Relaxed point defects in BeZn7Se7Te (P1)

Each is one defect in a periodic cell, named by the atoms that it adds and removes. Nearby atoms may have rearranged, and its site needn't be the most stable one. Unless it was free, the lattice is the bulk crystal's, which may come from another functional.

Be in place of one Se atom (Be4Se20Te3Zn21, charge -2), relaxed in r2SCAN:
48
Lattice="-8.4863 -0.7808 -6.269 -8.4879 0.78 6.269 -2.8385 10.2069 -0.0006" pbc="T T T"
Zn -8.561 7.108 -4.685
Se -12.585 9.092 -4.453
Zn -11.285 0.741 -3.909
Zn -5.742 0.66 -3.886
Se -9.887 2.719 -3.539
Zn -11.22 4.804 -3.162
Se -9.845 6.752 -2.628
Zn -11.321 8.654 -2.365
Se -12.641 0.324 -1.879
Se -6.997 0.344 -1.787
Zn -2.86 2.248 -1.568
Zn -14.161 2.241 -1.527
Zn -8.544 2.267 -1.484
Te -12.686 4.302 -1.072
Te -7.196 4.475 -1.126
Zn -14.221 6.387 -0.829
Se -12.925 8.443 -0.502
Se -18.465 8.396 -0.424
Se -7.058 8.529 -0.393
Be -11.36 -0.005 -0.031
Be -5.62 0.051 0.04
Zn -8.57 6.664 0.045
Se -15.657 1.789 0.389
Se -10.037 1.757 0.411
Se -4.264 1.829 0.404
Zn -16.954 3.879 0.758
Zn -5.545 3.879 0.778
Se -4.208 5.94 1.145
Zn -11.189 7.726 1.088
Zn -11.117 3.92 1.199
Se -15.612 5.912 1.152
Be -10.172 5.835 1.279
Zn -5.619 7.962 1.556
Se -15.508 9.821 1.816
Se -9.798 9.807 1.793
Zn -8.458 1.458 2.269
Zn -8.356 5.336 2.372
Se -6.97 3.366 2.703
Se -12.888 3.395 2.83
Zn -14.101 5.546 3.083
Se -12.696 7.533 3.347
Se -7.084 7.434 3.431
Zn -14.12 9.432 3.84
Zn -8.478 9.406 3.839
Se -9.772 1.123 4.373
Te -9.834 5.14 4.859
Zn -11.381 7.181 5.378
Be -11.312 10.978 6.218

Be in place of one Se atom (Be4Se20Te3Zn21, charge -4), loosely relaxed in r2SCAN:
48
Lattice="-8.4863 -0.7808 -6.269 -8.4879 0.78 6.269 -2.8385 10.2069 -0.0006" pbc="T T T"
Zn -8.475 3.079 -5.437
Se -12.606 9.076 -4.46
Zn -11.297 0.739 -3.937
Zn -5.671 0.681 -3.893
Se -9.897 2.692 -3.482
Zn -11.262 4.787 -3.179
Se -9.858 6.74 -2.832
Zn -11.332 8.608 -2.347
Zn -5.721 8.692 -2.317
Se -12.622 0.348 -1.878
Se -6.969 0.294 -1.826
Zn -14.203 2.248 -1.588
Zn -2.863 2.278 -1.572
Zn -8.491 2.218 -1.49
Te -7.122 4.396 -1.193
Te -12.701 4.264 -1.099
Zn -14.127 6.397 -0.767
Se -18.488 8.425 -0.484
Se -12.846 8.434 -0.422
Se -7.181 8.457 -0.388
Zn -8.905 6.441 -0.276
Be -14.162 10.153 -0.054
Be -5.629 0.017 0.042
Se -9.969 1.658 0.38
Se -15.64 1.783 0.401
Se -4.296 1.827 0.398
Zn -5.625 3.867 0.837
Zn -10.835 3.906 0.962
Se -15.564 5.884 1.168
Se -4.268 5.937 1.16
Be -10.183 5.85 1.275
Zn -11.121 7.698 1.399
Zn -17.016 7.886 1.456
Zn -5.699 7.959 1.514
Se -15.483 9.807 1.795
Se -9.785 9.877 1.822
Zn -8.436 1.526 2.305
Zn -8.475 5.713 2.474
Se -12.73 3.363 2.715
Se -7.068 3.486 2.748
Zn -13.989 5.462 3.071
Se -6.999 7.549 3.531
Se -12.804 7.586 3.475
Zn -8.469 9.459 3.828
Se -9.779 1.148 4.391
Te -9.842 5.144 5.012
Zn -11.411 7.169 5.411
Be -8.48 0.794 6.224

Be in place of one Se atom (Be4Se20Te3Zn21, charge +1, atomic moments summing to 0.6 μB), loosely relaxed in r2SCAN:
48
Lattice="-8.4863 -0.7808 -6.269 -8.4879 0.78 6.269 -2.8385 10.2069 -0.0006" pbc="T T T"
Be -10.968 9.27 -5.764
Zn -8.445 3.065 -5.445
Se -12.606 9.002 -4.373
Zn -11.275 0.711 -3.922
Zn -5.659 0.733 -3.916
Se -9.873 2.681 -3.528
Zn -11.184 4.736 -3.212
Se -9.853 6.741 -2.754
Zn -11.299 8.667 -2.29
Zn -5.549 9.236 -2.101
Se -12.619 0.307 -1.894
Se -6.907 0.308 -1.825
Zn -8.417 2.211 -1.652
Zn -14.194 2.158 -1.589
Zn -2.752 1.603 -1.548
Te -12.804 4.336 -1.221
Te -7.021 4.326 -1.137
Zn -2.908 6.283 -0.785
Zn -14.217 6.473 -0.821
Zn -8.508 6.433 -0.734
Se -18.445 8.338 -0.381
Se -12.812 8.418 -0.378
Se -7.144 8.42 -0.336
Be -11.318 0.004 -0.097
Be -8.483 10.19 0.096
Se -10.03 1.835 0.26
Se -4.269 1.726 0.434
Se -15.617 1.762 0.412
Zn -11.248 3.952 0.776
Zn -5.513 3.779 0.916
Se -15.536 5.892 1.167
Se -4.241 5.871 1.2
Se -9.928 5.954 1.196
Zn -16.966 7.827 1.545
Zn -5.662 7.848 1.543
Zn -11.325 7.959 1.57
Se -15.346 9.922 1.828
Se -9.866 9.893 1.862
Zn -8.669 1.498 2.406
Be -11.108 1.52 2.475
Se -7.111 3.405 2.739
Se -12.606 3.374 2.759
Zn -8.418 5.46 3.081
Zn -14.106 5.857 3.126
Se -7.125 7.508 3.481
Se -12.734 7.804 3.58
Zn -8.522 9.475 3.857
Te -10.008 4.853 5.048

Be in place of one Se atom (Be4Se20Te3Zn21, charge +3, atomic moments summing to 0.4 μB), relaxed in r2SCAN:
48
Lattice="-8.4863 -0.7808 -6.269 -8.4879 0.78 6.269 -2.8385 10.2069 -0.0006" pbc="T T T"
Be -10.982 9.288 -5.76
Zn -8.459 3.047 -5.353
Zn -8.625 6.935 -4.764
Se -12.604 9.006 -4.373
Zn -11.238 0.692 -3.881
Zn -5.805 0.686 -3.874
Se -9.906 2.682 -3.457
Zn -11.213 4.748 -3.156
Se -9.878 6.733 -2.728
Zn -11.336 8.641 -2.296
Se -12.574 0.306 -1.846
Se -6.947 0.282 -1.771
Zn -8.364 2.235 -1.695
Zn -14.135 2.134 -1.487
Zn -3.069 2.323 -1.448
Te -12.773 4.309 -1.146
Te -7.014 4.321 -1.085
Zn -14.2 6.432 -0.804
Zn -2.907 6.364 -0.755
Zn -8.477 6.457 -0.764
Se -18.477 8.38 -0.418
Se -12.808 8.385 -0.36
Se -7.055 8.433 -0.402
Be -14.155 10.116 -0.052
Be -8.42 10.148 0.038
Se -15.652 1.78 0.423
Se -4.288 1.725 0.494
Se -10.049 1.77 0.557
Zn -11.183 4.013 0.805
Zn -5.472 3.833 0.958
Se -15.583 5.878 1.144
Se -4.21 5.891 1.214
Se -9.867 5.969 1.187
Zn -11.322 7.916 1.529
Zn -5.622 7.859 1.535
Se -15.51 9.834 1.783
Se -9.72 9.753 1.839
Zn -8.086 1.565 1.922
Be -11.474 1.485 2.311
Se -12.696 3.346 2.718
Se -7.023 3.463 2.82
Zn -8.372 5.515 3.046
Zn -14.221 5.861 3.105
Se -7.058 7.505 3.478
Se -12.705 7.686 3.524
Zn -8.436 9.448 3.926
Zn -14.179 9.616 3.894
Te -9.906 5.03 5.082

Be in place of one Se atom (Be4Se20Te3Zn21, charge -1, atomic moments summing to 0.6 μB), relaxed in r2SCAN:
48
Lattice="-8.4863 -0.7808 -6.269 -8.4879 0.78 6.269 -2.8385 10.2069 -0.0006" pbc="T T T"
Se -12.623 9.09 -4.476
Zn -5.669 0.667 -3.889
Zn -11.277 0.759 -3.921
Se -9.855 2.727 -3.537
Zn -11.153 4.811 -3.21
Se -9.846 6.832 -2.84
Zn -11.351 8.708 -2.404
Se -12.589 0.379 -1.854
Se -6.965 0.348 -1.819
Zn -14.07 2.31 -1.458
Zn -8.486 2.277 -1.515
Zn -2.895 2.226 -1.448
Te -7.157 4.478 -1.122
Te -12.423 4.487 -0.921
Zn -14.226 6.452 -0.888
Zn -8.81 6.624 -0.531
Se -12.854 8.43 -0.476
Se -18.448 8.438 -0.444
Se -7.135 8.452 -0.4
Be -5.629 0.016 0.026
Be -14.135 10.186 -0.014
Se -9.886 1.66 0.435
Se -15.597 1.817 0.41
Se -4.341 1.829 0.467
Be -10.468 5.699 0.667
Zn -16.87 3.889 0.799
Zn -5.601 3.911 0.87
Se -15.543 5.926 1.136
Se -4.228 5.948 1.198
Zn -10.96 3.626 1.325
Zn -11.13 7.761 1.28
Zn -16.952 7.935 1.462
Zn -5.696 7.94 1.574
Se -15.436 9.841 1.822
Se -9.751 9.783 1.826
Zn -8.34 1.463 2.393
Zn -9.125 5 2.445
Se -7.044 3.533 2.807
Se -12.816 3.416 2.866
Zn -14.064 5.578 3.089
Se -7.162 7.376 3.416
Se -12.671 7.557 3.392
Zn -14.129 9.445 3.899
Zn -8.405 9.41 3.869
Se -9.774 1.142 4.414
Te -9.917 5.143 5.009
Zn -11.405 7.243 5.449
Be -8.46 0.796 6.234

Be in place of one Se atom (Be4Se20Te3Zn21, charge -3, atomic moments summing to 0.5 μB), relaxed in r2SCAN:
48
Lattice="-8.4863 -0.7808 -6.269 -8.4879 0.78 6.269 -2.8385 10.2069 -0.0006" pbc="T T T"
Zn -8.473 3.092 -5.484
Zn -8.564 7.104 -4.742
Se -12.594 9.087 -4.456
Zn -11.292 0.744 -3.925
Zn -5.707 0.669 -3.898
Se -9.893 2.713 -3.515
Zn -11.246 4.804 -3.168
Se -9.848 6.741 -2.719
Zn -11.321 8.626 -2.362
Se -12.634 0.333 -1.881
Se -6.987 0.327 -1.81
Zn -14.179 2.247 -1.558
Zn -2.863 2.263 -1.574
Zn -8.529 2.254 -1.481
Te -7.166 4.442 -1.156
Te -12.697 4.285 -1.084
Zn -14.179 6.391 -0.799
Se -18.481 8.406 -0.455
Se -12.884 8.435 -0.466
Se -7.108 8.506 -0.382
Be -5.627 0.045 0.036
Zn -8.674 6.591 -0.04
Be -14.18 10.175 -0.042
Se -10.012 1.707 0.4
Se -15.652 1.784 0.389
Se -4.279 1.834 0.399
Zn -5.585 3.878 0.801
Zn -11.001 3.916 1.1
Se -4.234 5.941 1.145
Se -15.594 5.901 1.16
Zn -11.13 7.718 1.196
Be -10.163 5.841 1.282
Zn -5.65 7.96 1.548
Se -15.502 9.81 1.803
Se -9.783 9.846 1.808
Zn -8.452 1.485 2.287
Zn -8.401 5.482 2.434
Se -7.016 3.419 2.722
Se -12.819 3.383 2.774
Zn -14.061 5.508 3.084
Se -12.748 7.556 3.395
Se -7.045 7.479 3.482
Zn -8.47 9.422 3.835
Zn -14.168 9.437 3.886
Se -9.783 1.131 4.379
Te -9.839 5.135 4.932
Zn -11.398 7.171 5.378
Be -8.481 0.779 6.217

Be in place of one Te atom (Be4Se21Te2Zn21, charge +2), relaxed in r2SCAN:
48
Lattice="-8.4863 -0.7808 -6.269 -8.4879 0.78 6.269 -2.8385 10.2069 -0.0006" pbc="T T T"
Se -12.557 9.079 -4.466
Zn -11.313 0.65 -3.806
Se -9.908 2.682 -3.624
Zn -11.137 4.77 -3.1
Se -9.868 6.786 -2.825
Zn -11.32 8.685 -2.359
Se -6.926 0.352 -1.896
Se -12.637 0.316 -1.818
Zn -14.169 2.22 -1.523
Zn -8.468 2.174 -1.467
Te -7.103 4.351 -1.249
Te -12.734 4.337 -1.141
Zn -3.102 6.722 -0.875
Zn -8.575 6.447 -0.802
Zn -14.202 6.428 -0.73
Se -7.142 8.439 -0.483
Se -18.442 8.397 -0.446
Se -12.813 8.417 -0.42
Be -8.509 10.171 -0.082
Be -14.149 10.191 0.002
Zn -17.325 3.63 0.299
Se -15.633 1.837 0.388
Se -9.986 1.784 0.377
Se -4.194 1.833 0.428
Be -2.712 3.747 0.746
Zn -5.677 3.75 0.802
Zn -11.237 3.828 0.914
Se -3.969 5.578 1.04
Se -15.765 5.742 0.993
Se -9.945 5.944 1.166
Zn -16.912 7.856 1.473
Zn -11.303 7.998 1.484
Zn -5.855 8.318 1.532
Se -15.484 9.854 1.789
Se -9.761 9.883 1.771
Zn -8.503 1.491 2.303
Zn -14.029 1.62 2.357
Zn -8.126 5.607 2.633
Se -7.089 3.468 2.76
Se -12.54 3.547 2.933
Zn -14.131 5.423 2.862
Se -12.796 7.508 3.368
Se -7.042 7.547 3.468
Zn -8.522 9.491 3.844
Zn -14.133 9.562 3.809
Se -9.736 1.183 4.409
Zn -10.837 3.35 4.964
Be -8.404 0.8 6.2

Be in place of one Te atom (Be4Se21Te2Zn21, charge +4), loosely relaxed in r2SCAN:
48
Lattice="-8.4863 -0.7808 -6.269 -8.4879 0.78 6.269 -2.8385 10.2069 -0.0006" pbc="T T T"
Se -12.545 9.022 -4.478
Zn -11.197 0.57 -3.812
Se -9.934 2.761 -3.736
Zn -11.159 4.9 -3.126
Se -9.842 6.833 -2.822
Zn -11.316 8.695 -2.359
Se -12.59 0.324 -1.875
Se -6.915 0.353 -1.938
Zn -3.056 1.844 -1.72
Zn -14.109 2.218 -1.595
Zn -8.397 2.143 -1.342
Te -7.148 4.373 -1.291
Te -12.717 4.336 -1.196
Zn -14.103 6.458 -0.816
Zn -8.595 6.467 -0.784
Zn -3.076 6.803 -0.832
Se -7.136 8.44 -0.479
Se -18.421 8.463 -0.453
Se -12.78 8.443 -0.436
Be -8.638 10.023 -0.106
Be -14.141 10.18 -0.038
Se -15.589 1.783 0.321
Se -10 1.775 0.368
Se -4.161 1.955 0.444
Zn -5.798 3.847 0.787
Zn -11.167 3.854 0.81
Zn -16.539 3.813 1.031
Se -4.085 5.712 1.069
Se -15.576 5.959 1.064
Be -3.12 3.767 1.168
Se -9.941 5.941 1.176
Zn -11.281 7.997 1.45
Zn -16.959 7.959 1.485
Zn -5.866 8.254 1.553
Se -15.429 9.835 1.779
Se -9.769 9.888 1.778
Zn -14.071 1.492 2.253
Zn -8.505 1.503 2.26
Se -12.697 3.504 2.688
Zn -8.133 5.605 2.651
Se -7.107 3.463 2.767
Zn -14.052 5.527 2.959
Se -12.703 7.51 3.388
Se -7.059 7.538 3.494
Zn -14.125 9.465 3.8
Zn -8.495 9.502 3.827
Se -9.733 1.114 4.374
Be -8.46 0.802 6.224

Be in place of one Te atom (Be4Se21Te2Zn21, charge -2), relaxed in r2SCAN:
48
Lattice="-8.4863 -0.7808 -6.269 -8.4879 0.78 6.269 -2.8385 10.2069 -0.0006" pbc="T T T"
Se -12.614 9.056 -4.468
Zn -11.282 0.75 -3.92
Se -9.83 2.696 -3.733
Zn -11.213 4.689 -3.312
Se -9.897 6.729 -2.775
Zn -11.322 8.684 -2.399
Zn -5.731 8.765 -2.37
Se -12.562 0.351 -1.835
Se -6.979 0.358 -1.847
Zn -14.157 2.204 -1.566
Zn -8.617 2.239 -1.635
Te -7.132 4.33 -1.165
Te -12.697 4.353 -1.163
Zn -2.706 2.488 -1.062
Zn -8.626 6.405 -0.667
Zn -14.193 6.473 -0.727
Se -18.523 8.322 -0.444
Se -7.204 8.417 -0.385
Se -12.781 8.451 -0.395
Be -11.297 0.032 0.033
Zn -17 3.604 0.015
Be -8.554 10.192 0.054
Se -15.568 1.685 0.376
Se -9.971 1.825 0.419
Se -4.434 1.754 0.53
Zn -5.619 3.893 0.929
Zn -11.225 3.917 0.962
Se -15.695 5.805 1.064
Se -4.224 5.912 1.065
Se -9.862 5.924 1.393
Zn -16.99 7.867 1.458
Zn -11.332 7.88 1.549
Zn -5.614 7.882 1.474
Se -15.506 9.847 1.806
Se -9.848 9.838 1.886
Zn -14.098 1.585 2.374
Zn -8.483 1.554 2.409
Se -7.122 3.563 2.825
Se -12.676 3.498 2.877
Zn -14.153 5.468 2.947
Se -12.921 7.558 3.372
Se -6.985 7.626 3.492
Zn -8.431 5.687 3.802
Zn -8.499 9.495 3.952
Se -9.83 1.151 4.452
Be -10.136 5.144 5.068
Zn -11.291 6.929 5.079
Be -11.289 10.92 6.212

Be in place of one Te atom (Be4Se21Te2Zn21, charge -4), relaxed in r2SCAN:
48
Lattice="-8.4863 -0.7808 -6.269 -8.4879 0.78 6.269 -2.8385 10.2069 -0.0006" pbc="T T T"
Se -12.622 9.072 -4.468
Zn -11.303 0.769 -3.96
Se -9.839 2.675 -3.558
Zn -11.23 4.681 -3.337
Se -9.906 6.746 -2.856
Zn -11.315 8.704 -2.417
Se -12.575 0.333 -1.847
Se -6.959 0.348 -1.845
Zn -14.199 2.178 -1.548
Zn -8.602 2.223 -1.534
Te -12.737 4.341 -1.204
Te -7.083 4.328 -1.182
Zn -8.617 6.408 -0.786
Zn -14.25 6.461 -0.806
Se -18.471 8.445 -0.409
Se -12.796 8.434 -0.43
Se -7.172 8.395 -0.413
Be -16.916 0.003 -0.04
Be -11.295 0.014 0.01
Be -8.484 10.189 0.036
Zn -17.129 3.868 0.272
Se -4.309 1.72 0.391
Se -15.627 1.777 0.392
Se -9.976 1.789 0.469
Zn -5.515 3.806 0.867
Zn -11.257 3.909 0.905
Se -15.577 5.926 1.147
Se -4.307 5.946 1.13
Se -9.898 5.919 1.189
Zn -16.938 7.922 1.44
Zn -11.342 7.848 1.528
Zn -5.687 7.902 1.584
Se -9.805 9.777 1.835
Se -15.467 9.874 1.817
Zn -14.149 1.582 2.301
Zn -8.427 1.465 2.395
Se -7.029 3.425 2.735
Se -12.734 3.468 2.771
Zn -14.036 5.536 2.976
Se -7.122 7.485 3.475
Se -12.776 7.562 3.468
Zn -8.705 5.251 3.645
Zn -8.475 9.43 3.93
Zn -14.163 9.477 3.887
Se -9.764 1.073 4.415
Zn -10.944 3.314 4.818
Be -10.121 5.187 5.184
Zn -11.127 6.98 5.37

Be in place of one Te atom (Be4Se21Te2Zn21, charge +1, atomic moments summing to 0.6 μB), relaxed in r2SCAN:
48
Lattice="-8.4863 -0.7808 -6.269 -8.4879 0.78 6.269 -2.8385 10.2069 -0.0006" pbc="T T T"
Se -12.561 9.051 -4.473
Zn -11.255 0.68 -3.827
Se -9.821 2.687 -3.764
Zn -11.076 4.708 -3.119
Se -9.845 6.76 -2.762
Zn -11.309 8.668 -2.367
Se -6.929 0.351 -1.91
Se -12.583 0.326 -1.833
Zn -14.157 2.198 -1.555
Zn -8.494 2.17 -1.507
Te -12.71 4.346 -1.165
Te -7.114 4.343 -1.247
Zn -14.192 6.468 -0.756
Zn -8.58 6.407 -0.674
Se -7.157 8.428 -0.47
Se -18.429 8.436 -0.439
Se -12.775 8.426 -0.401
Zn -17.315 3.824 -0.346
Be -8.512 10.174 -0.066
Be -11.284 0.001 0.007
Se -15.682 1.903 0.325
Se -9.976 1.809 0.381
Se -4.233 1.797 0.441
Be -2.668 3.684 0.705
Zn -5.68 3.764 0.8
Zn -11.21 3.898 0.905
Se -3.906 5.528 1.008
Se -15.733 5.789 0.988
Se -9.861 5.908 1.352
Zn -16.91 7.863 1.504
Zn -11.265 7.928 1.497
Zn -5.898 8.307 1.565
Se -15.492 9.883 1.788
Se -9.764 9.864 1.79
Zn -8.454 1.52 2.305
Zn -14.1 1.636 2.293
Se -7.06 3.483 2.749
Se -12.592 3.544 2.883
Zn -14.146 5.461 2.868
Zn -8.479 5.43 3.424
Se -12.797 7.526 3.386
Se -7.061 7.501 3.478
Zn -14.155 9.566 3.82
Zn -8.464 9.475 3.853
Se -9.755 1.184 4.389
Zn -10.971 3.315 4.864
Zn -11.546 7.511 5.395
Be -8.414 0.84 6.19

Be in place of one Te atom (Be4Se21Te2Zn21, charge +3, atomic moments summing to 0.5 μB), relaxed in r2SCAN:
48
Lattice="-8.4863 -0.7808 -6.269 -8.4879 0.78 6.269 -2.8385 10.2069 -0.0006" pbc="T T T"
Se -12.565 9.024 -4.482
Zn -11.294 0.564 -3.85
Se -9.961 2.692 -3.767
Zn -11.171 4.812 -3.186
Se -9.875 6.783 -2.831
Zn -11.324 8.676 -2.368
Se -12.608 0.312 -1.851
Se -6.929 0.332 -1.927
Zn -14.123 2.218 -1.573
Zn -2.76 2.358 -1.462
Zn -8.432 2.141 -1.41
Te -7.133 4.349 -1.274
Te -12.702 4.326 -1.195
Zn -14.113 6.432 -0.812
Zn -8.596 6.444 -0.798
Zn -3.091 6.769 -0.845
Se -7.17 8.428 -0.485
Se -18.435 8.441 -0.45
Se -12.794 8.428 -0.434
Be -8.563 10.137 -0.08
Be -14.142 10.185 -0.02
Se -15.566 1.775 0.362
Se -9.997 1.779 0.373
Se -4.303 1.798 0.468
Be -2.876 3.676 0.699
Zn -5.766 3.767 0.812
Zn -11.211 3.839 0.869
Zn -16.616 3.796 0.977
Se -4.033 5.584 1.004
Se -15.596 5.938 1.063
Se -9.954 5.939 1.171
Zn -16.964 7.958 1.495
Zn -11.299 7.995 1.466
Zn -5.869 8.248 1.513
Se -15.441 9.848 1.793
Se -9.788 9.881 1.782
Zn -14.028 1.545 2.33
Zn -8.521 1.496 2.304
Zn -8.132 5.614 2.634
Se -12.632 3.53 2.817
Se -7.12 3.47 2.787
Zn -14.047 5.515 2.957
Se -12.754 7.557 3.391
Se -7.048 7.543 3.477
Zn -8.516 9.497 3.829
Zn -14.144 9.56 3.838
Se -9.771 1.209 4.415
Be -8.461 0.807 6.207

Be in place of one Te atom (Be4Se21Te2Zn21, charge -1, atomic moments summing to 0.6 μB), loosely relaxed in r2SCAN:
48
Lattice="-8.4863 -0.7808 -6.269 -8.4879 0.78 6.269 -2.8385 10.2069 -0.0006" pbc="T T T"
Zn -8.851 2.644 -5.845
Se -12.614 9.062 -4.452
Zn -11.334 0.702 -3.851
Se -9.911 2.674 -3.577
Zn -11.248 4.737 -3.273
Se -9.897 6.743 -2.801
Zn -11.323 8.689 -2.386
Se -6.949 0.349 -1.839
Se -12.631 0.379 -1.799
Zn -8.553 2.222 -1.56
Zn -14.234 2.26 -1.567
Te -7.095 4.338 -1.183
Te -12.729 4.358 -1.151
Zn -2.502 2.32 -0.958
Zn -14.261 6.442 -0.758
Zn -8.574 6.431 -0.759
Se -18.467 8.331 -0.442
Se -12.84 8.443 -0.427
Se -7.164 8.423 -0.401
Be -11.318 0.031 0.033
Be -19.741 10.132 -0.014
Be -8.51 10.203 0.037
Se -15.589 1.731 0.418
Se -9.978 1.82 0.421
Se -4.379 1.782 0.523
Zn -11.238 3.896 0.945
Zn -5.616 3.905 0.937
Se -15.757 5.734 1.036
Se -4.173 5.902 1.039
Se -9.921 5.971 1.219
Zn -16.956 7.844 1.471
Zn -11.363 7.944 1.486
Zn -5.586 7.883 1.455
Se -15.49 9.842 1.828
Se -9.829 9.86 1.856
Zn -14.041 1.606 2.419
Zn -8.459 1.579 2.372
Se -7.175 3.618 2.81
Zn -14.141 5.454 2.913
Se -12.57 3.534 2.952
Zn -8.658 5.817 3.41
Se -12.845 7.517 3.381
Se -7.009 7.607 3.438
Zn -14.18 9.501 3.895
Zn -8.479 9.499 3.909
Se -9.754 1.099 4.456
Be -10.074 5.123 4.969
Zn -11.199 7.031 5.15

Be in place of one Te atom (Be4Se21Te2Zn21, charge -3, atomic moments summing to 0.6 μB), relaxed in r2SCAN:
48
Lattice="-8.4863 -0.7808 -6.269 -8.4879 0.78 6.269 -2.8385 10.2069 -0.0006" pbc="T T T"
Se -12.622 9.066 -4.475
Zn -11.296 0.762 -3.94
Se -9.833 2.684 -3.662
Zn -11.222 4.679 -3.327
Se -9.899 6.733 -2.819
Zn -11.318 8.692 -2.415
Se -6.967 0.347 -1.852
Se -12.562 0.334 -1.841
Zn -14.163 2.186 -1.561
Zn -8.609 2.228 -1.601
Zn -2.577 2.468 -1.196
Te -12.705 4.344 -1.175
Te -7.116 4.327 -1.179
Zn -14.205 6.47 -0.762
Zn -8.631 6.405 -0.725
Se -18.489 8.383 -0.429
Se -12.776 8.443 -0.407
Se -7.189 8.406 -0.412
Be -11.29 0.018 0.024
Be -8.521 10.185 0.035
Zn -17.065 3.725 0.082
Se -15.601 1.737 0.37
Se -4.368 1.733 0.45
Se -9.973 1.813 0.431
Zn -5.567 3.846 0.88
Zn -11.24 3.917 0.958
Se -15.644 5.857 1.09
Se -4.262 5.92 1.089
Se -9.866 5.917 1.297
Zn -16.958 7.892 1.442
Zn -11.323 7.853 1.548
Zn -5.639 7.888 1.497
Se -15.486 9.861 1.81
Se -9.827 9.811 1.858
Zn -14.128 1.589 2.327
Zn -8.467 1.513 2.398
Se -12.707 3.476 2.841
Se -7.06 3.483 2.769
Zn -14.109 5.492 2.952
Se -12.844 7.539 3.423
Se -7.026 7.566 3.473
Zn -8.446 5.503 3.743
Zn -14.182 9.493 3.882
Zn -8.489 9.46 3.933
Se -9.789 1.091 4.433
Be -10.119 5.15 5.037
Zn -11.189 6.941 5.23
Be -11.272 10.948 6.219
